Relaxed structures from a DFT study of Mn on Ta's site at the 1/2⟨111⟩ screw dislocation in Ta (Im-3m)

They can include metastable forms and reference structures, such as a clean host or a free molecule. Learned potentials proposed many of the starting structures, and made any amorphous part.

The defect in the dipole's cell (MnTa404), relaxed in PBEsol with the first 222 atoms held:
405
Lattice="20.1175 -20.9409 1.3583 20.1175 20.9409 -1.3583 0 0 8.5265" pbc="T T T"
Ta 20.804 17.443 -1.094
Ta 11.43 10.471 -0.601
Ta 15.443 8.143 -0.408
Ta 15.443 12.799 -0.393
Ta 23.48 12.792 -0.355
Ta 19.456 10.471 -0.34
Ta 19.46 15.12 -0.248
Ta 6.075 5.815 -0.018
Ta 19.476 19.778 -0.01
Ta 15.485 -1.178 0.117
Ta 10.098 3.543 0.249
Ta 4.705 -1.177 0.336
Ta 10.095 8.146 0.263
Ta 11.452 -3.509 0.509
Ta 14.115 5.815 0.529
Ta 14.104 10.471 0.475
Ta 26.17 12.791 0.496
Ta 11.443 -8.153 0.598
Ta 18.118 8.146 0.607
Ta 18.118 12.797 0.62
Ta 8.746 1.156 0.714
Ta 4.737 3.485 0.741
Ta 22.138 15.115 0.682
Ta 18.13 17.451 0.797
Ta 7.401 -5.836 0.891
Ta 14.124 1.143 0.868
Ta 8.749 5.826 1.104
Ta 18.167 -15.114 1.217
Ta 18.168 -5.827 1.238
Ta 3.366 -3.504 1.169
Ta 7.351 -1.213 1.179
Ta 22.187 -12.796 1.279
Ta 18.167 -10.471 1.303
Ta 14.141 -3.52 1.258
Ta 26.201 -10.47 1.424
Ta 14.135 -8.151 1.41
Ta 12.771 8.145 1.365
Ta 3.385 1.16 1.489
Ta 12.771 3.489 1.484
Ta 16.779 10.472 1.513
Ta 10.095 -5.832 1.634
Ta 10.096 -1.192 1.639
Ta 16.785 5.818 1.579
Ta 20.796 12.794 1.581
Ta 16.786 15.125 1.607
Ta 24.825 15.109 1.56
Ta 20.804 17.443 1.748
Ta 20.829 -19.777 1.908
Ta 7.421 3.49 1.853
Ta 6.049 -3.521 2.023
Ta 20.845 -15.119 2.147
Ta 16.823 -3.507 2.117
Ta 12.84 -1.213 2.105
Ta 20.849 -10.471 2.239
Ta 11.442 5.825 2.249
Ta 11.43 10.471 2.241
Ta 16.825 -12.791 2.253
Ta 24.862 -12.799 2.291
Ta 16.826 -8.151 2.261
Ta 2.035 -1.172 2.281
Ta 12.789 -5.837 2.379
Ta 6.066 1.143 2.444
Ta 15.443 8.143 2.435
Ta 15.443 12.799 2.449
Ta 28.875 -10.47 2.5
Ta 19.456 10.471 2.502
Ta 23.48 12.792 2.488
Ta 11.444 1.152 2.59
Ta 15.453 3.483 2.594
Ta 19.46 15.12 2.594
Ta 8.746 -8.153 2.663
Ta 8.739 -3.509 2.764
Ta 6.075 5.815 2.825
Ta 19.476 19.778 2.833
Ta 19.501 -17.442 2.993
Ta 15.485 -1.178 2.959
Ta 23.519 -15.124 3.134
Ta 10.098 3.543 3.091
Ta 10.095 8.146 3.105
Ta 19.509 -12.793 3.16
Ta 23.526 -10.471 3.228
Ta 19.508 -8.149 3.173
Ta 15.482 -5.833 3.197
Ta 4.705 -1.177 3.178
Ta 15.481 -10.47 3.261
Ta 14.104 10.471 3.317
Ta 26.17 12.791 3.339
Ta 27.534 -12.796 3.361
Ta 11.443 -8.153 3.44
Ta 11.452 -3.509 3.352
Ta 14.115 5.815 3.371
Ta 18.118 8.146 3.449
Ta 18.118 12.796 3.462
Ta 22.138 15.115 3.524
Ta 8.746 1.156 3.556
Ta 4.737 3.485 3.583
Ta 18.13 17.451 3.639
Ta 7.401 -5.836 3.733
Ta 14.124 1.143 3.71
Ta 22.175 -17.45 3.944
Ta 8.749 5.826 3.946
Ta 3.366 -3.504 4.011
Ta 7.351 -1.213 4.021
Ta 18.167 -15.114 4.059
Ta 22.187 -12.796 4.121
Ta 18.167 -10.471 4.145
Ta 18.168 -5.827 4.08
Ta 14.141 -3.52 4.1
Ta 12.771 8.145 4.207
Ta 26.201 -10.47 4.266
Ta 14.135 -8.151 4.252
Ta 3.385 1.16 4.331
Ta 12.771 3.489 4.326
Ta 16.785 5.818 4.422
Ta 16.779 10.472 4.355
Ta 20.796 12.794 4.423
Ta 16.786 15.125 4.449
Ta 24.825 15.109 4.402
Ta 10.095 -5.832 4.476
Ta 10.096 -1.192 4.481
Ta 20.804 17.443 4.59
Ta 7.421 3.49 4.695
Ta 20.829 -19.777 4.751
Ta 6.049 -3.521 4.865
Ta 12.84 -1.213 4.947
Ta 20.845 -15.119 4.989
Ta 16.823 -3.507 4.959
Ta 16.824 -12.791 5.095
Ta 24.862 -12.799 5.134
Ta 20.849 -10.471 5.081
Ta 16.826 -8.151 5.103
Ta 2.035 -1.172 5.123
Ta 11.441 5.825 5.091
Ta 11.43 10.471 5.083
Ta 12.789 -5.837 5.221
Ta 28.875 -10.47 5.342
Ta 6.066 1.143 5.286
Ta 15.443 8.143 5.277
Ta 19.456 10.471 5.344
Ta 15.443 12.799 5.292
Ta 23.48 12.792 5.33
Ta 11.444 1.152 5.432
Ta 15.453 3.483 5.436
Ta 19.46 15.12 5.436
Ta 8.746 -8.153 5.505
Ta 8.739 -3.509 5.606
Ta 6.075 5.815 5.667
Ta 19.476 19.778 5.675
Ta 19.501 -17.442 5.835
Ta 15.485 -1.178 5.801
Ta 10.098 3.543 5.934
Ta 10.094 8.146 5.947
Ta 23.519 -15.124 5.976
Ta 19.509 -12.793 6.002
Ta 19.508 -8.149 6.015
Ta 15.482 -5.833 6.039
Ta 4.705 -1.177 6.02
Ta 15.481 -10.47 6.103
Ta 23.526 -10.471 6.07
Ta 27.534 -12.796 6.204
Ta 11.452 -3.509 6.194
Ta 14.115 5.815 6.213
Ta 14.104 10.471 6.159
Ta 26.17 12.791 6.181
Ta 11.443 -8.153 6.282
Ta 18.118 8.146 6.291
Ta 18.118 12.796 6.304
Ta 8.746 1.156 6.398
Ta 4.736 3.485 6.425
Ta 22.138 15.115 6.365
Ta 18.13 17.451 6.481
Ta 7.401 -5.836 6.575
Ta 14.124 1.143 6.553
Ta 22.175 -17.45 6.786
Ta 8.749 5.826 6.788
Ta 18.167 -15.114 6.901
Ta 18.168 -5.827 6.922
Ta 3.366 -3.504 6.854
Ta 14.141 -3.52 6.942
Ta 7.351 -1.213 6.863
Ta 22.187 -12.796 6.963
Ta 18.167 -10.471 6.987
Ta 12.771 8.145 7.049
Ta 26.201 -10.47 7.108
Ta 14.135 -8.151 7.094
Ta 3.385 1.16 7.173
Ta 12.771 3.489 7.168
Ta 16.779 10.472 7.197
Ta 24.825 15.109 7.244
Ta 10.095 -5.832 7.318
Ta 10.096 -1.192 7.323
Ta 16.785 5.818 7.263
Ta 20.796 12.794 7.264
Ta 16.786 15.125 7.291
Ta 7.421 3.49 7.536
Ta 20.829 -19.777 7.593
Ta 6.049 -3.521 7.707
Ta 20.845 -15.119 7.831
Ta 16.823 -3.507 7.802
Ta 12.839 -1.213 7.789
Ta 16.824 -12.791 7.938
Ta 20.849 -10.471 7.924
Ta 16.826 -8.151 7.946
Ta 11.442 5.825 7.933
Ta 24.862 -12.799 7.976
Ta 2.035 -1.172 7.965
Ta 12.789 -5.837 8.063
Ta 6.066 1.143 8.128
Ta 28.875 -10.47 8.185
Ta 8.746 -8.153 8.347
Ta 11.444 1.152 8.274
Ta 15.453 3.483 8.277
Ta 8.739 -3.509 8.448
Ta 19.501 -17.442 8.678
Ta 23.519 -15.124 8.819
Ta 19.508 -12.793 8.845
Ta 15.481 -10.47 8.946
Ta 23.526 -10.471 8.913
Ta 19.508 -8.149 8.858
Ta 15.482 -5.833 8.882
Ta 27.534 -12.796 9.046
Ta 22.175 -17.45 9.629
Ta 27.516 10.467 -0.532
Ta 23.485 8.144 -0.366
Ta 19.466 5.819 -0.274
Ta 23.507 3.493 -0.216
Ta 19.485 1.164 -0.061
Ta 34.243 3.513 -0.125
Ta 23.518 -1.15 0.075
Ta 30.054 1.22 0.285
Ta 30.205 5.825 0.272
Ta 27.53 -3.461 0.407
Ta 36.911 -1.157 0.408
Ta 27.535 -8.139 0.534
Ta 26.172 8.141 0.488
Ta 26.222 3.434 0.609
Ta 22.14 10.469 0.594
Ta 32.895 1.218 0.697
Ta 22.15 5.82 0.66
Ta 31.556 -5.819 0.796
Ta 18.135 3.49 0.758
Ta 22.163 1.172 0.878
Ta 18.159 -1.171 1.026
Ta 26.196 -1.089 1
Ta 32.899 5.832 1.009
Ta 22.182 -3.487 1.144
Ta 35.561 -3.478 1.157
Ta 31.524 -1.133 1.178
Ta 22.188 -8.144 1.292
Ta 28.864 8.144 1.304
Ta 14.133 -12.793 1.403
Ta 26.192 -5.806 1.367
Ta 28.85 3.519 1.412
Ta 12.771 12.799 1.381
Ta 24.838 5.808 1.532
Ta 24.825 10.467 1.478
Ta 10.092 -10.473 1.63
Ta 30.211 -8.142 1.636
Ta 35.582 1.177 1.555
Ta 20.801 8.146 1.567
Ta 30.215 -3.547 1.664
Ta 20.815 3.495 1.714
Ta 16.807 1.158 1.831
Ta 24.82 1.178 1.802
Ta 34.23 -5.81 1.918
Ta 20.839 -1.159 1.97
Ta 31.552 3.502 1.981
Ta 16.815 -17.439 2.086
Ta 24.859 -3.472 2.136
Ta 28.865 -1.17 2.147
Ta 31.559 8.155 2.081
Ta 20.848 -5.821 2.172
Ta 24.863 -8.141 2.305
Ta 34.227 -1.136 2.288
Ta 27.516 10.465 2.309
Ta 12.788 -10.472 2.43
Ta 27.518 5.818 2.36
Ta 28.863 -5.822 2.494
Ta 27.49 1.202 2.543
Ta 38.266 1.172 2.457
Ta 23.486 8.142 2.476
Ta 23.499 3.502 2.627
Ta 19.464 5.82 2.567
Ta 34.255 3.521 2.713
Ta 19.481 1.165 2.784
Ta 32.886 -3.484 2.89
Ta 23.518 -1.155 2.916
Ta 19.506 -3.496 3.031
Ta 30.197 1.185 3.119
Ta 30.21 5.832 3.122
Ta 15.478 -15.111 3.179
Ta 23.522 -5.813 3.16
Ta 36.918 -1.158 3.248
Ta 27.531 -3.489 3.256
Ta 26.172 8.144 3.327
Ta 27.535 -8.142 3.375
Ta 22.14 10.469 3.436
Ta 32.95 1.217 3.544
Ta 26.184 3.495 3.471
Ta 22.144 5.825 3.501
Ta 31.556 -5.821 3.641
Ta 18.133 3.49 3.6
Ta 22.164 1.171 3.726
Ta 32.906 5.836 3.85
Ta 18.157 -1.171 3.868
Ta 26.201 -1.128 3.862
Ta 22.179 -3.486 3.982
Ta 35.567 -3.482 4
Ta 31.561 -1.155 4.026
Ta 22.189 -8.144 4.133
Ta 28.862 8.15 4.148
Ta 14.135 -12.79 4.245
Ta 26.193 -5.814 4.211
Ta 28.853 3.487 4.248
Ta 12.77 12.801 4.223
Ta 24.826 10.469 4.32
Ta 35.599 1.177 4.398
Ta 24.832 5.824 4.38
Ta 20.799 8.147 4.408
Ta 10.093 -10.471 4.472
Ta 30.212 -8.144 4.48
Ta 30.203 -3.537 4.503
Ta 24.854 1.177 4.641
Ta 20.81 3.496 4.556
Ta 16.808 1.158 4.674
Ta 34.229 -5.813 4.762
Ta 20.837 -1.16 4.813
Ta 31.568 3.514 4.819
Ta 16.823 -17.437 4.926
Ta 31.557 8.151 4.923
Ta 20.847 -5.82 5.014
Ta 24.854 -3.481 4.978
Ta 28.864 -1.134 4.98
Ta 24.863 -8.142 5.148
Ta 34.238 -1.146 5.135
Ta 27.524 5.823 5.204
Ta 27.517 10.467 5.153
Ta 12.788 -10.471 5.273
Ta 28.864 -5.821 5.337
Ta 38.27 1.172 5.299
Ta 23.482 8.148 5.316
Ta 19.465 5.82 5.411
Ta 23.496 3.497 5.465
Ta 19.487 1.164 5.625
Ta 27.492 1.198 5.582
Ta 34.257 3.522 5.556
Ta 32.874 -3.482 5.736
Ta 23.52 -1.148 5.759
Ta 19.508 -3.494 5.875
Ta 15.48 -15.109 6.023
Ta 23.52 -5.817 6.002
Ta 30.234 1.2 5.951
Ta 30.205 5.822 5.963
Ta 27.535 -3.472 6.095
Ta 36.917 -1.16 6.092
Ta 27.535 -8.14 6.22
Ta 26.172 8.141 6.17
Ta 26.165 3.522 6.31
Ta 22.148 5.82 6.344
Ta 22.14 10.469 6.279
Ta 32.968 1.21 6.383
Ta 18.136 3.489 6.442
Ta 31.549 -5.81 6.484
Ta 22.183 1.173 6.574
Ta 18.159 -1.17 6.71
Ta 26.173 -1.145 6.699
Ta 32.899 5.832 6.694
Ta 22.185 -3.485 6.826
Ta 35.56 -3.48 6.843
Ta 31.527 -1.137 6.874
Ta 22.189 -8.144 6.976
Ta 28.864 8.147 6.986
Ta 14.134 -12.791 7.088
Ta 26.192 -5.807 7.052
Ta 28.814 3.471 7.11
Ta 12.77 12.801 7.064
Ta 35.596 1.175 7.245
Ta 24.83 5.823 7.228
Ta 24.826 10.467 7.163
Ta 10.094 -10.47 7.315
Ta 30.211 -8.138 7.321
Ta 30.179 -3.498 7.349
Ta 20.801 8.145 7.251
Ta 20.817 3.492 7.398
Ta 16.807 1.159 7.515
Ta 24.926 1.171 7.505
Ta 34.225 -5.808 7.601
Ta 20.838 -1.159 7.651
Ta 31.541 3.499 7.67
Ta 16.82 -17.437 7.77
Ta 24.856 -3.475 7.827
Ta 28.766 -1.043 7.815
Ta 31.557 8.151 7.766
Ta 20.848 -5.819 7.856
Ta 24.865 -8.139 7.99
Ta 34.218 -1.135 7.98
Ta 27.518 5.819 8.045
Ta 12.788 -10.471 8.115
Ta 38.266 1.171 8.143
Ta 28.865 -5.809 8.177
Mn 27.412 1.236 8.329
Ta 32.867 -3.475 8.572
Ta 19.506 -3.495 8.716
Ta 23.521 -5.814 8.844
Ta 15.477 -15.111 8.865

The defect in the dipole's cell (MnTa404), relaxed in PBEsol with the first 222 atoms held:
405
Lattice="20.1175 -20.9409 1.3583 20.1175 20.9409 -1.3583 0 0 8.5265" pbc="T T T"
Ta 20.804 17.443 -1.094
Ta 27.516 10.471 -0.531
Ta 23.479 8.151 -0.363
Ta 23.48 12.792 -0.355
Ta 19.458 5.823 -0.274
Ta 19.456 10.471 -0.34
Ta 19.476 1.164 -0.065
Ta 19.476 19.778 -0.01
Ta 15.485 -1.178 0.117
Ta 10.098 3.543 0.249
Ta 4.705 -1.177 0.336
Ta 30.211 5.833 0.265
Ta 11.452 -3.509 0.509
Ta 26.17 8.152 0.489
Ta 26.17 12.791 0.496
Ta 11.443 -8.153 0.598
Ta 18.118 8.146 0.607
Ta 22.138 10.472 0.596
Ta 8.746 1.156 0.714
Ta 4.737 3.485 0.741
Ta 22.137 5.828 0.661
Ta 22.138 15.115 0.682
Ta 18.129 3.491 0.756
Ta 7.401 -5.836 0.891
Ta 14.124 1.143 0.868
Ta 18.154 -1.172 1.024
Ta 32.905 5.837 1.008
Ta 18.167 -15.114 1.217
Ta 3.366 -3.504 1.169
Ta 7.351 -1.213 1.179
Ta 18.167 -10.471 1.303
Ta 14.141 -3.52 1.258
Ta 28.863 8.154 1.301
Ta 14.135 -12.79 1.402
Ta 14.135 -8.151 1.41
Ta 3.385 1.16 1.489
Ta 12.771 3.489 1.484
Ta 24.823 5.833 1.543
Ta 24.824 10.471 1.48
Ta 10.094 -10.47 1.628
Ta 10.095 -5.832 1.634
Ta 10.096 -1.192 1.639
Ta 16.785 5.818 1.579
Ta 20.797 8.15 1.568
Ta 20.796 12.794 1.581
Ta 24.825 15.109 1.56
Ta 20.803 3.499 1.711
Ta 20.804 17.443 1.748
Ta 16.803 1.158 1.829
Ta 20.829 -19.777 1.908
Ta 7.421 3.49 1.853
Ta 6.049 -3.521 2.023
Ta 16.822 -17.436 2.087
Ta 20.845 -15.119 2.147
Ta 16.823 -3.507 2.117
Ta 12.84 -1.213 2.105
Ta 31.56 8.154 2.078
Ta 16.825 -12.791 2.253
Ta 16.826 -8.151 2.261
Ta 2.035 -1.172 2.281
Ta 27.516 10.471 2.311
Ta 12.789 -10.47 2.43
Ta 12.789 -5.837 2.379
Ta 6.066 1.143 2.444
Ta 27.517 5.838 2.362
Ta 38.271 1.172 2.46
Ta 23.479 8.151 2.48
Ta 19.456 10.471 2.502
Ta 23.48 12.792 2.488
Ta 11.444 1.152 2.59
Ta 15.453 3.483 2.594
Ta 19.458 5.823 2.568
Ta 8.746 -8.153 2.663
Ta 8.739 -3.509 2.764
Ta 19.476 1.164 2.777
Ta 19.476 19.778 2.833
Ta 19.501 -17.442 2.993
Ta 15.485 -1.178 2.959
Ta 10.098 3.543 3.091
Ta 30.211 5.833 3.107
Ta 15.48 -15.108 3.181
Ta 19.509 -12.793 3.16
Ta 15.482 -5.833 3.197
Ta 4.705 -1.177 3.178
Ta 15.481 -10.47 3.261
Ta 26.17 8.152 3.331
Ta 26.17 12.791 3.339
Ta 11.443 -8.153 3.44
Ta 11.452 -3.509 3.352
Ta 18.118 8.146 3.449
Ta 22.138 10.472 3.438
Ta 22.137 5.828 3.503
Ta 22.138 15.115 3.524
Ta 8.746 1.156 3.556
Ta 4.737 3.485 3.583
Ta 18.129 3.491 3.598
Ta 7.401 -5.836 3.733
Ta 14.124 1.143 3.71
Ta 32.905 5.837 3.85
Ta 22.175 -17.45 3.944
Ta 18.154 -1.172 3.866
Ta 3.366 -3.504 4.011
Ta 7.351 -1.213 4.021
Ta 18.167 -15.114 4.059
Ta 18.167 -10.471 4.145
Ta 14.141 -3.52 4.1
Ta 28.863 8.154 4.143
Ta 14.135 -12.79 4.245
Ta 14.135 -8.151 4.252
Ta 3.385 1.16 4.331
Ta 12.771 3.489 4.326
Ta 24.824 10.471 4.322
Ta 16.785 5.818 4.422
Ta 24.823 5.833 4.386
Ta 20.797 8.15 4.41
Ta 20.796 12.794 4.423
Ta 24.825 15.109 4.402
Ta 10.094 -10.47 4.47
Ta 10.095 -5.832 4.476
Ta 10.096 -1.192 4.481
Ta 20.803 3.499 4.553
Ta 20.804 17.443 4.59
Ta 16.803 1.158 4.671
Ta 7.421 3.49 4.695
Ta 20.829 -19.777 4.751
Ta 16.822 -17.436 4.93
Ta 6.049 -3.521 4.865
Ta 12.84 -1.213 4.947
Ta 31.56 8.154 4.92
Ta 20.845 -15.119 4.989
Ta 16.823 -3.507 4.959
Ta 16.824 -12.791 5.095
Ta 16.826 -8.151 5.103
Ta 2.035 -1.172 5.123
Ta 12.789 -5.837 5.221
Ta 27.517 5.837 5.204
Ta 27.516 10.471 5.153
Ta 12.789 -10.47 5.272
Ta 6.066 1.143 5.286
Ta 38.271 1.172 5.302
Ta 23.479 8.151 5.322
Ta 19.456 10.471 5.344
Ta 23.48 12.792 5.33
Ta 11.444 1.152 5.432
Ta 15.453 3.483 5.436
Ta 19.458 5.823 5.41
Ta 8.746 -8.153 5.505
Ta 8.739 -3.509 5.606
Ta 19.476 1.164 5.619
Ta 19.476 19.778 5.675
Ta 19.501 -17.442 5.835
Ta 15.485 -1.178 5.801
Ta 10.098 3.543 5.934
Ta 30.211 5.833 5.949
Ta 15.48 -15.108 6.023
Ta 19.509 -12.793 6.002
Ta 15.482 -5.833 6.039
Ta 4.705 -1.177 6.02
Ta 15.481 -10.47 6.103
Ta 11.452 -3.509 6.194
Ta 26.17 8.152 6.173
Ta 26.17 12.791 6.181
Ta 11.443 -8.153 6.282
Ta 22.137 5.828 6.345
Ta 18.118 8.146 6.291
Ta 22.138 10.472 6.28
Ta 8.746 1.156 6.398
Ta 4.736 3.485 6.425
Ta 18.129 3.491 6.441
Ta 22.138 15.115 6.365
Ta 7.401 -5.836 6.575
Ta 14.124 1.143 6.553
Ta 18.154 -1.172 6.708
Ta 32.905 5.837 6.692
Ta 22.175 -17.45 6.786
Ta 18.167 -15.114 6.901
Ta 3.366 -3.504 6.854
Ta 14.141 -3.52 6.942
Ta 7.351 -1.213 6.863
Ta 18.167 -10.471 6.987
Ta 28.863 8.154 6.985
Ta 14.135 -12.79 7.087
Ta 14.135 -8.151 7.094
Ta 3.385 1.16 7.173
Ta 12.771 3.489 7.168
Ta 24.823 5.833 7.227
Ta 24.824 10.471 7.163
Ta 24.825 15.109 7.244
Ta 10.094 -10.47 7.313
Ta 10.095 -5.832 7.318
Ta 10.096 -1.192 7.323
Ta 16.785 5.818 7.263
Ta 20.797 8.15 7.252
Ta 20.796 12.794 7.264
Ta 20.803 3.499 7.395
Ta 16.803 1.158 7.513
Ta 7.421 3.49 7.536
Ta 20.829 -19.777 7.593
Ta 6.049 -3.521 7.707
Ta 16.822 -17.436 7.772
Ta 20.845 -15.119 7.831
Ta 16.823 -3.507 7.802
Ta 12.839 -1.213 7.789
Ta 31.56 8.154 7.762
Ta 16.824 -12.791 7.938
Ta 16.826 -8.151 7.946
Ta 2.035 -1.172 7.965
Ta 27.517 5.838 8.046
Ta 12.789 -10.47 8.114
Ta 12.789 -5.837 8.063
Ta 6.066 1.143 8.128
Ta 38.271 1.173 8.144
Ta 8.746 -8.153 8.347
Ta 11.444 1.152 8.274
Ta 15.453 3.483 8.277
Ta 8.739 -3.509 8.448
Ta 19.501 -17.442 8.678
Ta 19.508 -12.793 8.845
Ta 15.48 -15.108 8.865
Ta 15.481 -10.47 8.946
Ta 15.482 -5.833 8.882
Ta 22.175 -17.45 9.629
Ta 11.424 10.484 -0.597
Ta 15.44 8.147 -0.406
Ta 15.437 12.802 -0.391
Ta 23.484 3.505 -0.22
Ta 19.458 15.12 -0.249
Ta 34.255 3.519 -0.124
Ta 6.077 5.821 -0.019
Ta 30.206 1.179 0.267
Ta 10.092 8.159 0.267
Ta 27.58 -3.594 0.398
Ta 36.916 -1.161 0.407
Ta 14.113 5.817 0.531
Ta 14.096 10.477 0.48
Ta 26.168 3.514 0.637
Ta 18.116 12.797 0.62
Ta 32.954 1.212 0.722
Ta 31.494 -5.828 0.769
Ta 18.128 17.451 0.795
Ta 22.157 1.168 0.874
Ta 26.198 -1.173 1.02
Ta 22.185 -3.493 1.144
Ta 8.749 5.831 1.103
Ta 18.171 -5.827 1.239
Ta 35.563 -3.488 1.156
Ta 31.56 -1.161 1.188
Ta 22.192 -12.793 1.277
Ta 22.198 -8.141 1.294
Ta 26.216 -10.446 1.411
Ta 26.186 -5.817 1.383
Ta 28.853 3.505 1.389
Ta 12.769 8.146 1.372
Ta 12.764 12.807 1.385
Ta 16.776 10.473 1.513
Ta 35.6 1.176 1.562
Ta 16.78 15.125 1.605
Ta 30.218 -8.145 1.651
Ta 30.213 -3.534 1.674
Ta 24.828 1.17 1.777
Ta 34.216 -5.814 1.909
Ta 20.833 -1.165 1.963
Ta 31.564 3.506 1.978
Ta 24.868 -3.489 2.143
Ta 20.854 -10.469 2.237
Ta 20.848 -5.822 2.177
Ta 28.855 -1.165 2.159
Ta 24.869 -12.79 2.288
Ta 24.878 -8.138 2.304
Ta 34.236 -1.147 2.295
Ta 11.441 5.827 2.251
Ta 11.427 10.478 2.253
Ta 28.86 -5.822 2.418
Ta 15.442 8.145 2.437
Ta 15.44 12.799 2.448
Ta 28.872 -10.453 2.502
Ta 27.465 1.207 2.629
Ta 23.484 3.504 2.622
Ta 19.458 15.12 2.593
Ta 34.255 3.519 2.719
Ta 6.076 5.817 2.823
Ta 32.88 -3.495 2.894
Ta 23.507 -1.16 2.907
Ta 19.504 -3.498 3.031
Ta 23.522 -15.121 3.132
Ta 30.205 1.19 3.111
Ta 10.093 8.151 3.11
Ta 23.531 -10.467 3.223
Ta 19.511 -8.15 3.174
Ta 23.522 -5.818 3.172
Ta 27.542 -3.504 3.248
Ta 36.918 -1.16 3.25
Ta 14.099 10.474 3.325
Ta 27.536 -12.791 3.359
Ta 27.545 -8.124 3.369
Ta 14.113 5.818 3.374
Ta 26.166 3.519 3.479
Ta 18.116 12.796 3.462
Ta 31.539 -5.82 3.634
Ta 32.952 1.21 3.564
Ta 18.128 17.451 3.638
Ta 22.152 1.172 3.716
Ta 26.182 -1.151 3.864
Ta 8.749 5.831 3.947
Ta 22.179 -3.49 3.987
Ta 35.567 -3.483 3.997
Ta 31.552 -1.165 4.031
Ta 22.189 -12.794 4.12
Ta 22.191 -8.145 4.138
Ta 18.171 -5.827 4.081
Ta 26.208 -5.812 4.221
Ta 28.855 3.509 4.232
Ta 12.766 8.153 4.213
Ta 12.757 12.802 4.23
Ta 26.205 -10.462 4.258
Ta 35.6 1.176 4.405
Ta 16.775 10.473 4.357
Ta 16.784 15.126 4.446
Ta 30.203 -8.126 4.489
Ta 30.194 -3.554 4.513
Ta 24.821 1.178 4.617
Ta 34.228 -5.814 4.753
Ta 20.833 -1.165 4.807
Ta 31.567 3.504 4.822
Ta 20.853 -5.822 5.018
Ta 24.855 -3.491 4.985
Ta 28.855 -1.157 5
Ta 24.865 -12.797 5.128
Ta 20.853 -10.468 5.082
Ta 24.87 -8.132 5.148
Ta 34.232 -1.15 5.138
Ta 11.44 5.83 5.094
Ta 11.416 10.496 5.099
Ta 28.878 -10.453 5.343
Ta 15.439 8.146 5.279
Ta 15.434 12.804 5.292
Ta 28.867 -5.825 5.406
Ta 19.457 15.12 5.435
Ta 27.466 1.211 5.47
Ta 23.483 3.506 5.465
Ta 34.255 3.516 5.562
Ta 32.867 -3.497 5.736
Ta 6.077 5.82 5.666
Ta 23.509 -1.162 5.751
Ta 19.504 -3.499 5.874
Ta 23.521 -15.121 5.975
Ta 19.511 -8.149 6.016
Ta 23.539 -5.817 6.016
Ta 30.206 1.178 5.954
Ta 10.093 8.16 5.951
Ta 23.536 -10.465 6.068
Ta 27.526 -3.484 6.085
Ta 36.916 -1.162 6.093
Ta 27.537 -12.784 6.202
Ta 27.53 -8.144 6.206
Ta 14.113 5.817 6.215
Ta 14.095 10.478 6.163
Ta 26.167 3.517 6.323
Ta 18.114 12.796 6.304
Ta 32.945 1.198 6.406
Ta 31.561 -5.83 6.471
Ta 18.126 17.451 6.48
Ta 22.154 1.17 6.559
Ta 26.187 -1.149 6.71
Ta 22.183 -3.494 6.828
Ta 35.559 -3.487 6.84
Ta 8.749 5.832 6.788
Ta 18.17 -5.827 6.923
Ta 31.534 -1.194 6.87
Ta 22.191 -12.792 6.962
Ta 22.195 -8.142 6.977
Ta 26.208 -10.456 7.108
Ta 26.265 -5.816 7.088
Ta 28.854 3.503 7.075
Ta 12.768 8.152 7.055
Ta 12.756 12.809 7.069
Ta 35.596 1.173 7.246
Ta 16.775 10.473 7.198
Ta 16.78 15.125 7.289
Ta 30.165 -8.051 7.352
Ta 30.159 -3.656 7.376
Ta 24.827 1.172 7.463
Ta 34.22 -5.814 7.602
Ta 20.834 -1.166 7.649
Ta 31.565 3.502 7.662
Ta 24.872 -3.499 7.829
Ta 20.854 -10.468 7.923
Ta 20.852 -5.822 7.86
Ta 28.871 -1.199 7.851
Ta 11.439 5.83 7.935
Ta 24.867 -12.791 7.972
Ta 24.88 -8.13 7.99
Ta 34.228 -1.151 7.977
Ta 28.876 -10.438 8.186
Mn 28.864 -5.817 8.176
Ta 27.474 1.193 8.315
Ta 32.867 -3.503 8.576
Ta 23.513 -1.166 8.594
Ta 19.507 -3.499 8.715
Ta 23.521 -15.122 8.817
Ta 23.53 -5.817 8.848
Ta 23.536 -10.464 8.91
Ta 19.513 -8.149 8.858
Ta 27.537 -12.782 9.044
Ta 27.581 -8.049 9.033
